Relaxed structures from a DFT study of SiMe3(OEt) adsorbed on bare Ru(0001)

They can include metastable forms and reference structures, such as a clean host or a free molecule. Learned potentials proposed many of the starting structures, and made any amorphous part.

A slab (C5H14ORu64Si), relaxed in r2SCAN+rVV10 with the first 32 atoms held:
85
Lattice="10.788 0 0 -5.394 9.3427 0 0 0 30" pbc="T T F"
Ru 0 1.557 5
Ru 2.697 1.557 5
Ru 5.394 1.557 5
Ru 8.091 1.557 5
Ru -1.349 3.893 5
Ru 1.349 3.893 5
Ru 4.045 3.893 5
Ru 6.743 3.893 5
Ru -2.697 6.229 5
Ru 0 6.229 5
Ru 2.697 6.229 5
Ru 5.394 6.229 5
Ru -4.045 8.564 5
Ru -1.349 8.564 5
Ru 1.349 8.564 5
Ru 4.045 8.564 5
Ru 1.349 0.779 7.126
Ru 4.045 0.779 7.126
Ru 6.743 0.779 7.126
Ru 9.44 0.779 7.126
Ru 0 3.114 7.126
Ru 2.697 3.114 7.126
Ru 5.394 3.114 7.126
Ru 8.091 3.114 7.126
Ru -1.349 5.45 7.126
Ru 1.349 5.45 7.126
Ru 4.045 5.45 7.126
Ru 6.743 5.45 7.126
Ru -2.697 7.786 7.126
Ru 0 7.786 7.126
Ru 2.697 7.786 7.126
Ru 5.394 7.786 7.126
Ru 5.404 1.55 9.246
Ru 8.102 1.55 9.249
Ru -1.335 3.887 9.247
Ru 1.354 3.887 9.241
Ru 6.751 3.889 9.245
Ru -2.688 6.229 9.245
Ru 0.01 6.222 9.245
Ru 2.708 6.224 9.238
Ru 5.402 6.221 9.25
Ru -1.345 8.559 9.246
Ru 1.361 8.558 9.245
Ru 0.016 1.548 9.256
Ru 2.702 1.547 9.252
Ru 4.054 3.89 9.252
Ru -4.036 8.565 9.262
Ru 4.053 8.56 9.251
Ru 4.075 0.765 11.29
Ru 6.753 0.77 11.294
Ru 9.416 0.794 11.292
Ru -0.013 3.129 11.288
Ru 2.708 3.132 11.287
Ru 5.407 3.122 11.291
Ru 8.096 3.114 11.292
Ru 4.04 5.43 11.291
Ru 6.756 5.427 11.288
Ru -1.344 5.45 11.299
Ru 1.357 5.452 11.296
Ru -2.664 7.765 11.288
Ru 0.006 7.779 11.295
Ru 2.677 7.782 11.291
Ru 5.389 7.764 11.321
Ru 1.362 0.787 11.366
H 4.741 7.831 13.299
H 2.342 2.777 13.464
O 1.512 0.904 13.714
H 4.178 1.037 13.745
H 6.425 7.31 13.781
H 9.123 1.196 13.948
C 5.504 7.797 14.117
C 2.309 1.986 14.239
C 3.695 1.528 14.602
Si 0.428 0.157 14.782
C 9.669 1.175 14.9
H 4.315 2.387 14.87
H 5.04 7.14 14.859
H 1.791 2.443 15.091
H -0.906 2.213 15.166
H 3.684 0.819 15.43
H 8.993 0.762 15.654
H -3.293 8.674 16.425
C -4.167 9.328 16.461
H 1.527 0.935 16.907
H -4.893 8.868 17.137

A slab (C5H14ORu64Si), relaxed in r2SCAN+rVV10 with the first 32 atoms held:
85
Lattice="10.788 0 0 -5.394 9.3427 0 0 0 30" pbc="T T F"
Ru 0 1.557 5
Ru 2.697 1.557 5
Ru 5.394 1.557 5
Ru 8.091 1.557 5
Ru -1.349 3.893 5
Ru 1.349 3.893 5
Ru 4.045 3.893 5
Ru 6.743 3.893 5
Ru -2.697 6.229 5
Ru 0 6.229 5
Ru 2.697 6.229 5
Ru 5.394 6.229 5
Ru -4.045 8.564 5
Ru -1.349 8.564 5
Ru 1.349 8.564 5
Ru 4.045 8.564 5
Ru 1.349 0.779 7.126
Ru 4.045 0.779 7.126
Ru 6.743 0.779 7.126
Ru 9.44 0.779 7.126
Ru 0 3.114 7.126
Ru 2.697 3.114 7.126
Ru 5.394 3.114 7.126
Ru 8.091 3.114 7.126
Ru -1.349 5.45 7.126
Ru 1.349 5.45 7.126
Ru 4.045 5.45 7.126
Ru 6.743 5.45 7.126
Ru -2.697 7.786 7.126
Ru 0 7.786 7.126
Ru 2.697 7.786 7.126
Ru 5.394 7.786 7.126
Ru 5.405 1.553 9.25
Ru -1.339 3.889 9.247
Ru 1.361 3.885 9.246
Ru 4.051 3.885 9.245
Ru 6.752 3.887 9.245
Ru -2.687 6.227 9.248
Ru 0.008 6.227 9.244
Ru 2.706 6.226 9.244
Ru 5.402 6.228 9.245
Ru 1.356 8.56 9.239
Ru 4.058 8.557 9.242
Ru 0.016 1.552 9.252
Ru 2.699 1.551 9.264
Ru 8.097 1.55 9.251
Ru -4.037 8.566 9.255
Ru -1.34 8.558 9.251
Ru 4.07 0.776 11.321
Ru 6.765 0.777 11.29
Ru 9.424 0.772 11.287
Ru 0.001 3.14 11.289
Ru 2.706 3.147 11.289
Ru 5.413 3.131 11.289
Ru 8.084 3.112 11.29
Ru 4.047 5.445 11.298
Ru 6.744 5.447 11.293
Ru -1.342 5.458 11.294
Ru 1.356 5.452 11.295
Ru -2.696 7.746 11.292
Ru 0.018 7.761 11.291
Ru 2.696 7.785 11.296
Ru 5.392 7.756 11.289
Ru 1.338 0.777 11.363
H 4.291 0.114 13.285
H 9.904 0.645 13.472
O 1.155 0.848 13.719
H -0.277 3.104 13.73
H 3.951 1.85 13.755
H -2.981 7.278 13.998
C 3.974 0.811 14.102
C -0.18 1.013 14.243
C -0.464 2.449 14.593
Si 2.336 0.282 14.793
H 4.787 0.728 14.829
H 9.271 2.567 14.862
C -3.203 7.781 14.947
H 10.466 0.347 15.102
H -4.21 7.472 15.243
H 0.16 2.796 15.416
H -2.5 7.399 15.693
H 2.261 2.179 16.395
C 2.11 1.1 16.456
H 1.136 0.914 16.911
H 2.868 0.702 17.137

A slab (C5H14ORu64Si), relaxed in r2SCAN+rVV10 with the first 32 atoms held:
85
Lattice="10.788 0 0 -5.394 9.3427 0 0 0 30" pbc="T T F"
Ru 0 1.557 5
Ru 2.697 1.557 5
Ru 5.394 1.557 5
Ru 8.091 1.557 5
Ru -1.349 3.893 5
Ru 1.349 3.893 5
Ru 4.045 3.893 5
Ru 6.743 3.893 5
Ru -2.697 6.229 5
Ru 0 6.229 5
Ru 2.697 6.229 5
Ru 5.394 6.229 5
Ru -4.045 8.564 5
Ru -1.349 8.564 5
Ru 1.349 8.564 5
Ru 4.045 8.564 5
Ru 1.349 0.779 7.126
Ru 4.045 0.779 7.126
Ru 6.743 0.779 7.126
Ru 9.44 0.779 7.126
Ru 0 3.114 7.126
Ru 2.697 3.114 7.126
Ru 5.394 3.114 7.126
Ru 8.091 3.114 7.126
Ru -1.349 5.45 7.126
Ru 1.349 5.45 7.126
Ru 4.045 5.45 7.126
Ru 6.743 5.45 7.126
Ru -2.697 7.786 7.126
Ru 0 7.786 7.126
Ru 2.697 7.786 7.126
Ru 5.394 7.786 7.126
Ru 8.1 1.552 9.249
Ru -1.339 3.889 9.248
Ru 1.359 3.885 9.244
Ru 4.051 3.886 9.247
Ru 6.753 3.886 9.245
Ru -2.687 6.222 9.25
Ru 0.009 6.224 9.239
Ru 2.705 6.224 9.248
Ru 5.403 6.228 9.246
Ru -1.339 8.558 9.24
Ru 1.357 8.56 9.241
Ru 4.058 8.559 9.245
Ru 0.013 1.549 9.266
Ru 5.403 1.55 9.252
Ru 2.697 1.552 9.252
Ru -4.041 8.567 9.258
Ru 4.072 0.783 11.288
Ru 6.742 0.774 11.293
Ru 9.423 0.769 11.306
Ru -0.001 3.135 11.302
Ru 2.721 3.138 11.289
Ru 5.4 3.114 11.294
Ru 8.082 3.121 11.29
Ru 6.745 5.441 11.293
Ru -1.343 5.452 11.289
Ru 1.356 5.457 11.291
Ru 4.049 5.451 11.298
Ru -2.688 7.756 11.29
Ru 0.015 7.78 11.293
Ru 2.694 7.774 11.292
Ru 5.388 7.755 11.292
Ru 1.362 0.776 11.367
H 3.596 0.732 13.472
H 9.013 0.846 13.555
H -0.364 3.51 13.566
H -2.75 7.716 13.619
O 1.552 0.819 13.707
C 2.84 0.439 14.227
H 4.321 8.762 14.346
C 9.561 0.496 14.449
C 0.159 3.247 14.502
H 1.117 3.771 14.501
C -2.482 8.307 14.511
Si 0.356 1.417 14.75
H -1.466 8.023 14.794
H 3.067 1.035 15.115
H 8.87 0.664 15.282
H -0.462 3.666 15.302
H -3.175 8.013 15.302
C 0.885 1.131 16.52
H 1.1 0.086 16.747
H 1.748 1.732 16.812
H 0.052 1.437 17.161

A slab (C5H14ORu64Si), relaxed in r2SCAN+rVV10 with the first 32 atoms held:
85
Lattice="10.788 0 0 -5.394 9.3427 0 0 0 30" pbc="T T F"
Ru 0 1.557 5
Ru 2.697 1.557 5
Ru 5.394 1.557 5
Ru 8.091 1.557 5
Ru -1.349 3.893 5
Ru 1.349 3.893 5
Ru 4.045 3.893 5
Ru 6.743 3.893 5
Ru -2.697 6.229 5
Ru 0 6.229 5
Ru 2.697 6.229 5
Ru 5.394 6.229 5
Ru -4.045 8.564 5
Ru -1.349 8.564 5
Ru 1.349 8.564 5
Ru 4.045 8.564 5
Ru 1.349 0.779 7.126
Ru 4.045 0.779 7.126
Ru 6.743 0.779 7.126
Ru 9.44 0.779 7.126
Ru 0 3.114 7.126
Ru 2.697 3.114 7.126
Ru 5.394 3.114 7.126
Ru 8.091 3.114 7.126
Ru -1.349 5.45 7.126
Ru 1.349 5.45 7.126
Ru 4.045 5.45 7.126
Ru 6.743 5.45 7.126
Ru -2.697 7.786 7.126
Ru 0 7.786 7.126
Ru 2.697 7.786 7.126
Ru 5.394 7.786 7.126
Ru 5.405 1.553 9.25
Ru -1.339 3.889 9.247
Ru 1.361 3.885 9.246
Ru 4.05 3.885 9.245
Ru 6.752 3.887 9.246
Ru -2.687 6.226 9.248
Ru 0.008 6.227 9.244
Ru 2.706 6.226 9.244
Ru 5.402 6.227 9.245
Ru 1.355 8.56 9.239
Ru 4.058 8.556 9.241
Ru 0.016 1.552 9.252
Ru 2.699 1.551 9.264
Ru 8.097 1.55 9.251
Ru -4.037 8.566 9.256
Ru -1.34 8.558 9.252
Ru 4.069 0.777 11.319
Ru 6.762 0.776 11.291
Ru 9.424 0.772 11.286
Ru 0.001 3.14 11.289
Ru 2.706 3.145 11.29
Ru 5.412 3.13 11.289
Ru 8.085 3.112 11.29
Ru 4.048 5.445 11.298
Ru 6.743 5.446 11.292
Ru -1.341 5.455 11.294
Ru 1.355 5.452 11.295
Ru -2.695 7.75 11.294
Ru 0.017 7.764 11.292
Ru 2.696 7.784 11.295
Ru 5.391 7.754 11.288
Ru 1.34 0.776 11.364
H 4.354 0.233 13.329
H 9.901 0.61 13.448
O 1.147 0.825 13.716
H -0.306 3.065 13.772
H 3.922 1.922 13.853
H -2.839 7.282 13.897
C 3.968 0.873 14.159
C -0.192 0.965 14.234
C -0.494 2.388 14.618
Si 2.335 0.251 14.781
H 4.752 0.788 14.919
H 9.239 2.488 14.882
C -3.135 7.741 14.85
H 10.452 0.273 15.073
H -4.142 7.379 15.075
H 0.121 2.72 15.455
H -2.457 7.356 15.618
C 2.047 0.972 16.48
H 2.164 2.058 16.483
H 1.071 0.731 16.904
H 2.803 0.56 17.154

A slab (C5H14ORu64Si), relaxed in r2SCAN+rVV10 with the first 32 atoms held:
85
Lattice="10.788 0 0 -5.394 9.3427 0 0 0 30" pbc="T T F"
Ru 0 1.557 5
Ru 2.697 1.557 5
Ru 5.394 1.557 5
Ru 8.091 1.557 5
Ru -1.349 3.893 5
Ru 1.349 3.893 5
Ru 4.045 3.893 5
Ru 6.743 3.893 5
Ru -2.697 6.229 5
Ru 0 6.229 5
Ru 2.697 6.229 5
Ru 5.394 6.229 5
Ru -4.045 8.564 5
Ru -1.349 8.564 5
Ru 1.349 8.564 5
Ru 4.045 8.564 5
Ru 1.349 0.779 7.126
Ru 4.045 0.779 7.126
Ru 6.743 0.779 7.126
Ru 9.44 0.779 7.126
Ru 0 3.114 7.126
Ru 2.697 3.114 7.126
Ru 5.394 3.114 7.126
Ru 8.091 3.114 7.126
Ru -1.349 5.45 7.126
Ru 1.349 5.45 7.126
Ru 4.045 5.45 7.126
Ru 6.743 5.45 7.126
Ru -2.697 7.786 7.126
Ru 0 7.786 7.126
Ru 2.697 7.786 7.126
Ru 5.394 7.786 7.126
Ru 8.098 1.55 9.249
Ru 0.012 1.552 9.243
Ru 5.402 1.553 9.247
Ru -1.338 3.886 9.248
Ru 1.355 3.888 9.249
Ru 4.056 3.888 9.248
Ru 6.748 3.886 9.249
Ru -2.688 6.225 9.245
Ru 2.707 6.222 9.24
Ru 5.401 6.223 9.25
Ru -4.035 8.562 9.247
Ru -1.341 8.56 9.248
Ru 1.359 8.56 9.244
Ru 4.053 8.559 9.244
Ru 2.705 1.551 9.26
Ru 0.011 6.224 9.253
Ru 1.333 0.756 11.296
Ru 4.06 0.756 11.313
Ru 6.756 0.783 11.294
Ru 9.444 0.777 11.296
Ru -0.018 3.113 11.29
Ru 2.698 3.125 11.329
Ru 5.425 3.12 11.292
Ru 8.094 3.108 11.297
Ru -1.34 5.446 11.296
Ru 6.743 5.446 11.297
Ru 1.342 5.464 11.289
Ru 4.062 5.465 11.292
Ru -2.7 7.772 11.294
Ru 0.013 7.773 11.295
Ru 2.702 7.778 11.296
Ru 5.398 7.784 11.296
H 3.081 2.645 13.27
H 4.193 0.637 13.509
H 1.763 3.771 13.859
H 1.026 0.469 14.004
H 0.264 8.033 14.022
C 2.689 3.256 14.127
H -2.1 8.685 14.329
H 3.458 3.988 14.378
C 4.09 0.084 14.489
H 6.21 0.158 14.849
C 0.013 8.763 14.8
H 0.01 1.579 14.911
C 0.902 0.951 14.984
O 3.744 0.987 15.51
Si 2.399 1.953 15.451
H 0.703 0.158 15.71
H -0.049 8.24 15.756
C 2.258 2.735 17.125
H 1.427 3.442 17.158
H 3.172 3.275 17.378
H 2.089 1.979 17.895

A slab (C5H14ORu64Si), relaxed in r2SCAN+rVV10 with the first 32 atoms held:
85
Lattice="10.788 0 0 -5.394 9.3427 0 0 0 30" pbc="T T F"
Ru 0 1.557 5
Ru 2.697 1.557 5
Ru 5.394 1.557 5
Ru 8.091 1.557 5
Ru -1.349 3.893 5
Ru 1.349 3.893 5
Ru 4.045 3.893 5
Ru 6.743 3.893 5
Ru -2.697 6.229 5
Ru 0 6.229 5
Ru 2.697 6.229 5
Ru 5.394 6.229 5
Ru -4.045 8.564 5
Ru -1.349 8.564 5
Ru 1.349 8.564 5
Ru 4.045 8.564 5
Ru 1.349 0.779 7.126
Ru 4.045 0.779 7.126
Ru 6.743 0.779 7.126
Ru 9.44 0.779 7.126
Ru 0 3.114 7.126
Ru 2.697 3.114 7.126
Ru 5.394 3.114 7.126
Ru 8.091 3.114 7.126
Ru -1.349 5.45 7.126
Ru 1.349 5.45 7.126
Ru 4.045 5.45 7.126
Ru 6.743 5.45 7.126
Ru -2.697 7.786 7.126
Ru 0 7.786 7.126
Ru 2.697 7.786 7.126
Ru 5.394 7.786 7.126
Ru 0.014 1.549 9.19
Ru 8.093 1.544 9.249
Ru -1.339 3.893 9.241
Ru 1.364 3.891 9.243
Ru 4.055 3.887 9.246
Ru 0.011 6.223 9.231
Ru -1.34 8.566 9.243
Ru 1.358 8.556 9.245
Ru 2.691 1.541 9.253
Ru 5.405 1.549 9.254
Ru 6.748 3.891 9.25
Ru -2.69 6.223 9.252
Ru 2.706 6.225 9.251
Ru 5.403 6.223 9.251
Ru -4.034 8.576 9.27
Ru 4.062 8.563 9.264
Ru 4.069 0.805 11.294
Ru 6.73 0.771 11.293
Ru 9.439 0.77 11.318
Ru 0.023 3.122 11.298
Ru 2.73 3.126 11.294
Ru 5.399 3.107 11.295
Ru 8.053 3.128 11.274
Ru -1.339 5.422 11.278
Ru 4.044 5.442 11.295
Ru 6.737 5.419 11.287
Ru 1.367 5.462 11.286
Ru -2.649 7.748 11.326
Ru 5.371 7.742 11.31
Ru 0.036 7.788 11.284
Ru 2.702 7.768 11.292
Ru 1.338 0.775 11.529
C -0.008 1.679 12.972
H 9.733 1.193 13.15
H -0.242 2.851 13.061
O -2.521 7.67 13.497
H -1.244 5.297 13.573
Si -3.492 9.087 13.624
H -0.455 7.688 13.69
H 0.368 1.603 13.998
H 5.375 7.543 14.051
C -1.348 7.351 14.252
H 3.912 0.997 14.384
C -1.297 5.871 14.514
C 5.871 8.343 14.616
C 2.883 0.903 14.744
H 2.463 1.912 14.729
H 5.1 9.049 14.926
H -2.186 5.535 15.05
H -0.402 5.619 15.087
H -1.373 7.915 15.188
H -4.496 7.882 15.517
H 2.907 0.558 15.783

A slab (C5H14ORu64Si), relaxed in r2SCAN+rVV10 with the first 32 atoms held:
85
Lattice="10.788 0 0 -5.394 9.3427 0 0 0 30" pbc="T T F"
Ru 0 1.557 5
Ru 2.697 1.557 5
Ru 5.394 1.557 5
Ru 8.091 1.557 5
Ru -1.349 3.893 5
Ru 1.349 3.893 5
Ru 4.045 3.893 5
Ru 6.743 3.893 5
Ru -2.697 6.229 5
Ru 0 6.229 5
Ru 2.697 6.229 5
Ru 5.394 6.229 5
Ru -4.045 8.564 5
Ru -1.349 8.564 5
Ru 1.349 8.564 5
Ru 4.045 8.564 5
Ru 1.349 0.779 7.126
Ru 4.045 0.779 7.126
Ru 6.743 0.779 7.126
Ru 9.44 0.779 7.126
Ru 0 3.114 7.126
Ru 2.697 3.114 7.126
Ru 5.394 3.114 7.126
Ru 8.091 3.114 7.126
Ru -1.349 5.45 7.126
Ru 1.349 5.45 7.126
Ru 4.045 5.45 7.126
Ru 6.743 5.45 7.126
Ru -2.697 7.786 7.126
Ru 0 7.786 7.126
Ru 2.697 7.786 7.126
Ru 5.394 7.786 7.126
Ru 0.009 1.548 9.25
Ru 2.705 1.556 9.224
Ru -1.341 3.889 9.244
Ru 4.049 3.889 9.248
Ru -2.688 6.221 9.242
Ru 0.006 6.227 9.246
Ru 2.709 6.226 9.241
Ru 5.401 6.218 9.219
Ru -4.041 8.565 9.231
Ru 1.357 8.558 9.25
Ru 4.053 8.56 9.249
Ru 5.406 1.547 9.253
Ru 8.1 1.555 9.258
Ru 1.356 3.891 9.253
Ru 6.756 3.885 9.253
Ru -1.332 8.561 9.256
Ru 1.39 0.796 11.312
Ru 4.053 0.784 11.331
Ru 6.729 0.774 11.29
Ru 2.701 3.113 11.335
Ru 5.431 3.133 11.286
Ru 8.076 3.141 11.291
Ru -0.002 3.15 11.28
Ru -1.337 5.438 11.294
Ru 4.057 5.442 11.286
Ru 6.737 5.441 11.283
Ru 1.342 5.455 11.288
Ru -2.699 7.758 11.301
Ru 0.02 7.779 11.294
Ru 2.668 7.768 11.302
Ru 5.391 7.786 11.295
Ru 9.434 0.77 11.363
C 2.734 1.569 13.008
H 9.251 1.584 13.198
H -2.869 7.93 13.339
H 3.667 1.074 13.389
H 2.762 2.609 13.419
H 1.893 1.055 13.514
Si 4.879 8.424 13.554
C 9.487 0.777 13.948
H 2.781 7.182 14.09
H -3.7 6.647 14.246
C -3.396 7.7 14.323
H 4.194 6.182 14.422
H 8.54 0.623 14.47
C 3.801 7.199 14.495
O -4.489 8.554 14.469
H -0.588 1.286 14.603
H -1.504 7.298 15.246
C -2.387 7.915 15.424
H -2.083 8.962 15.464
H 3.746 7.484 15.551
H -2.82 7.645 16.389

The free adsorbate (C5H14OSi), relaxed in r2SCAN+rVV10:
21
C5H14OSi
Si -0.691 -0.485 -0.024
C -2.193 0.623 0.061
H -2.97 0.181 0.689
H -1.954 1.602 0.481
H -2.618 0.782 -0.933
C 0.004 -0.71 1.697
H 0.32 0.243 2.129
H 0.869 -1.377 1.691
H -0.743 -1.138 2.371
C -1.116 -2.119 -0.799
H -1.487 -1.981 -1.816
H -0.239 -2.768 -0.848
H -1.888 -2.641 -0.229
C 2.583 1.119 -0.382
C 1.129 1.389 -0.711
O 0.453 0.178 -1.015
H 2.667 0.493 0.508
H 3.064 0.6 -1.212
H 3.117 2.054 -0.2
H 0.644 1.913 0.125
H 1.052 2.044 -1.584

A slab (C5H14ORu64Si), relaxed in rev-vdW-DF2 with the first 32 atoms held:
85
Lattice="10.8452 0 0 -5.4226 9.3922 0 0 0 30.159" pbc="T T F"
Ru 0 1.565 5.027
Ru 2.711 1.565 5.027
Ru 5.423 1.565 5.027
Ru 8.134 1.565 5.027
Ru -1.356 3.914 5.027
Ru 1.356 3.914 5.027
Ru 4.066 3.914 5.027
Ru 6.779 3.914 5.027
Ru -2.711 6.262 5.027
Ru 0 6.262 5.027
Ru 2.711 6.262 5.027
Ru 5.423 6.262 5.027
Ru -4.066 8.609 5.027
Ru -1.356 8.609 5.027
Ru 1.356 8.609 5.027
Ru 4.066 8.609 5.027
Ru 1.356 0.783 7.164
Ru 4.066 0.783 7.164
Ru 6.779 0.783 7.164
Ru 9.49 0.783 7.164
Ru 0 3.131 7.164
Ru 2.711 3.131 7.164
Ru 5.423 3.131 7.164
Ru 8.134 3.131 7.164
Ru -1.356 5.479 7.164
Ru 1.356 5.479 7.164
Ru 4.066 5.479 7.164
Ru 6.779 5.479 7.164
Ru -2.711 7.827 7.164
Ru 0 7.827 7.164
Ru 2.711 7.827 7.164
Ru 5.423 7.827 7.164
Ru 0.014 1.557 9.306
Ru 2.714 1.556 9.302
Ru 5.429 1.56 9.293
Ru 8.143 1.56 9.296
Ru -1.345 3.909 9.294
Ru 1.359 3.909 9.289
Ru 4.074 3.911 9.297
Ru 6.784 3.911 9.291
Ru -2.704 6.263 9.294
Ru 0.008 6.257 9.293
Ru 2.719 6.258 9.287
Ru 5.429 6.256 9.297
Ru -4.059 8.612 9.31
Ru -1.354 8.605 9.293
Ru 1.365 8.605 9.292
Ru 4.073 8.607 9.297
Ru -0.013 3.147 11.349
Ru 2.72 3.149 11.348
Ru 1.362 0.788 11.433
Ru 4.095 0.77 11.351
Ru 6.785 0.776 11.355
Ru 9.468 0.793 11.353
Ru 5.433 3.138 11.352
Ru 8.137 3.131 11.353
Ru -1.352 5.48 11.359
Ru 1.361 5.48 11.357
Ru 4.061 5.467 11.353
Ru 6.788 5.464 11.351
Ru -2.686 7.807 11.353
Ru 0.003 7.823 11.355
Ru 2.697 7.824 11.354
Ru 5.415 7.809 11.372
H 2.374 2.784 13.534
H 4.849 7.811 13.468
O 1.51 0.923 13.829
H 4.2 1.044 13.848
H 9.164 1.211 14.03
H 6.474 7.317 14.114
C 2.326 2.008 14.336
C 5.538 7.845 14.35
C 3.713 1.541 14.709
Si 0.415 0.198 14.928
C 9.697 1.214 14.998
H 4.339 2.405 14.982
H 5.005 7.262 15.122
H -0.943 2.267 15.249
H 1.812 2.499 15.181
H 3.696 0.829 15.544
H 9.008 0.809 15.756
C 1.203 0.108 16.63
H -3.33 8.853 16.634
H 1.484 1.087 17.045
H -4.955 9.054 17.319

A slab (C5H14ORu64Si), relaxed in vdW-DF2 with the first 32 atoms held:
85
Lattice="11.1785 0 0 -5.5893 9.6809 0 0 0 31.086" pbc="T T F"
Ru 0 1.613 5.181
Ru 2.795 1.613 5.181
Ru 5.589 1.613 5.181
Ru 8.384 1.613 5.181
Ru -1.398 4.034 5.181
Ru 1.398 4.034 5.181
Ru 4.191 4.034 5.181
Ru 6.987 4.034 5.181
Ru -2.795 6.455 5.181
Ru 0 6.455 5.181
Ru 2.795 6.455 5.181
Ru 5.589 6.455 5.181
Ru -4.191 8.874 5.181
Ru -1.398 8.874 5.181
Ru 1.398 8.874 5.181
Ru 4.191 8.874 5.181
Ru 1.398 0.807 7.384
Ru 4.191 0.807 7.384
Ru 6.987 0.807 7.384
Ru 9.782 0.807 7.384
Ru 0 3.227 7.384
Ru 2.795 3.227 7.384
Ru 5.589 3.227 7.384
Ru 8.384 3.227 7.384
Ru -1.398 5.647 7.384
Ru 1.398 5.647 7.384
Ru 4.191 5.647 7.384
Ru 6.987 5.647 7.384
Ru -2.795 8.068 7.384
Ru 0 8.068 7.384
Ru 2.795 8.068 7.384
Ru 5.589 8.068 7.384
Ru 0.012 1.607 9.59
Ru 2.797 1.606 9.588
Ru 5.594 1.609 9.579
Ru 8.392 1.609 9.58
Ru -1.389 4.029 9.58
Ru 1.401 4.03 9.577
Ru 4.198 4.03 9.581
Ru 6.992 4.031 9.577
Ru 0.007 6.45 9.579
Ru -2.789 6.454 9.58
Ru 2.801 6.451 9.576
Ru 5.595 6.45 9.581
Ru -4.185 8.876 9.591
Ru -1.394 8.871 9.578
Ru 1.405 8.87 9.578
Ru 4.198 8.872 9.58
Ru 4.213 0.797 11.699
Ru 6.99 0.802 11.703
Ru 9.768 0.81 11.702
Ru -0.008 3.239 11.699
Ru 2.802 3.242 11.699
Ru 5.595 3.23 11.701
Ru 8.386 3.227 11.702
Ru -1.394 5.647 11.705
Ru 1.401 5.646 11.704
Ru 4.19 5.643 11.702
Ru 6.991 5.641 11.702
Ru -2.78 8.054 11.702
Ru 0.001 8.066 11.704
Ru 2.792 8.065 11.703
Ru 5.583 8.054 11.705
Ru 1.399 0.804 11.753
H 2.465 2.775 14.183
H 5.336 8.079 14.273
H 4.285 1.08 14.623
O 1.587 0.965 14.662
H 9.575 1.18 14.657
C 2.424 2.101 15.05
H -4.408 7.638 15.211
C 5.818 8.173 15.254
C 3.829 1.649 15.438
H 4.46 2.521 15.636
Si 0.463 0.291 15.749
C 10.022 1.252 15.654
H -1.008 2.315 15.868
H 1.946 2.663 15.861
H 5.169 7.66 15.973
H 3.814 1.019 16.33
H 9.292 0.865 16.372
C 1.14 0.359 17.516
H -3.526 9.464 17.617
H 1.337 1.378 17.858
H -5.186 9.606 18.199

A slab (C5H14ORu64Si), relaxed in rev-vdW-DF2 with the first 32 atoms held:
85
Lattice="10.8452 0 0 -5.4226 9.3922 0 0 0 30.159" pbc="T T F"
Ru 0 1.565 5.027
Ru 2.711 1.565 5.027
Ru 5.423 1.565 5.027
Ru 8.134 1.565 5.027
Ru -1.356 3.914 5.027
Ru 1.356 3.914 5.027
Ru 4.066 3.914 5.027
Ru 6.779 3.914 5.027
Ru -2.711 6.262 5.027
Ru 0 6.262 5.027
Ru 2.711 6.262 5.027
Ru 5.423 6.262 5.027
Ru -4.066 8.609 5.027
Ru -1.356 8.609 5.027
Ru 1.356 8.609 5.027
Ru 4.066 8.609 5.027
Ru 1.356 0.783 7.164
Ru 4.066 0.783 7.164
Ru 6.779 0.783 7.164
Ru 9.49 0.783 7.164
Ru 0 3.131 7.164
Ru 2.711 3.131 7.164
Ru 5.423 3.131 7.164
Ru 8.134 3.131 7.164
Ru -1.356 5.479 7.164
Ru 1.356 5.479 7.164
Ru 4.066 5.479 7.164
Ru 6.779 5.479 7.164
Ru -2.711 7.827 7.164
Ru 0 7.827 7.164
Ru 2.711 7.827 7.164
Ru 5.423 7.827 7.164
Ru 0.008 1.558 9.299
Ru 2.717 1.564 9.271
Ru 5.433 1.557 9.3
Ru 8.14 1.564 9.307
Ru -1.349 3.91 9.291
Ru 1.361 3.912 9.299
Ru 4.069 3.91 9.295
Ru 6.789 3.906 9.3
Ru -2.704 6.256 9.29
Ru 0.005 6.261 9.295
Ru 2.722 6.259 9.288
Ru 5.428 6.252 9.27
Ru -4.063 8.611 9.283
Ru -1.341 8.607 9.304
Ru 1.363 8.604 9.296
Ru 4.073 8.606 9.297
Ru 5.459 3.149 11.347
Ru -0.005 3.166 11.342
Ru 1.351 5.484 11.349
Ru 4.075 5.473 11.347
Ru 6.773 5.47 11.344
Ru 1.394 0.8 11.375
Ru 4.074 0.788 11.391
Ru 6.765 0.778 11.351
Ru 9.483 0.772 11.419
Ru 2.713 3.131 11.394
Ru 8.12 3.158 11.352
Ru -1.346 5.469 11.355
Ru -2.712 7.799 11.362
Ru 0.019 7.821 11.355
Ru 2.683 7.809 11.36
Ru 5.418 7.828 11.363
C 2.75 1.581 13.063
H 9.3 1.562 13.281
H -2.883 7.922 13.427
H 3.691 1.088 13.454
H 2.774 2.631 13.477
H 1.905 1.063 13.576
Si 4.919 8.458 13.648
C 9.519 0.75 14.043
H 2.868 7.141 14.234
H -3.727 6.698 14.415
C -3.403 7.756 14.438
H 8.552 0.58 14.54
H 4.332 6.186 14.546
O -4.484 8.638 14.55
C 3.899 7.195 14.623
H -0.632 1.268 14.726
H -1.502 7.356 15.369
C -2.377 8.003 15.524
H -2.047 9.052 15.516
H 3.86 7.489 15.686
H -2.81 7.785 16.511
